Relaxed surfaces of In4BiTe2 (I41/amd)

Miller indices refer to the conventional cell with roughly a = 9.9 Å, c = 9.7 Å. A slab's termination, or an adsorbate's site, needn't be the most stable one. Unless it was free, the lattice is the bulk crystal's, which may come from another functional.

A (100) slab (6 Bi, 24 In and 12 Te atoms), relaxed in r2SCAN+rVV10:
42
Lattice="9.6178 0 0 0 9.7043 0 0 0 29.0164" pbc="T T F"
Te 2.797 7.278 7.551
In 9.379 7.278 7.676
In 0.956 2.426 7.806
In 6.533 0.768 9.478
In 6.533 4.084 9.478
Te 9.585 0.041 9.738
Te 9.585 4.811 9.738
Bi 3.539 2.426 9.769
In 3.028 5.463 9.795
In 3.028 9.094 9.795
Bi 6.006 7.278 9.883
In 0.738 2.426 11.417
In 8.686 7.278 11.39
Te 7.172 2.426 12.142
Te 2.261 7.278 12.145
In 5.183 7.278 12.671
In 4.148 2.426 12.755
In 7.828 0.63 14.508
Bi 1.147 2.426 14.508
In 7.828 4.222 14.508
Te 4.796 4.965 14.508
In 1.631 5.464 14.508
Bi 8.434 7.278 14.508
In 1.631 9.093 14.508
Te 4.796 9.592 14.508
In 4.148 2.426 16.261
In 5.183 7.278 16.345
Te 7.172 2.426 16.875
Te 2.261 7.278 16.871
In 0.738 2.426 17.6
In 8.686 7.278 17.627
Bi 6.006 7.278 19.133
Bi 3.539 2.426 19.247
In 3.028 5.463 19.221
In 3.028 9.094 19.221
Te 9.585 0.041 19.278
Te 9.585 4.811 19.278
In 6.533 0.768 19.539
In 6.533 4.084 19.539
In 0.956 2.426 21.21
In 9.379 7.278 21.34
Te 2.797 7.278 21.466
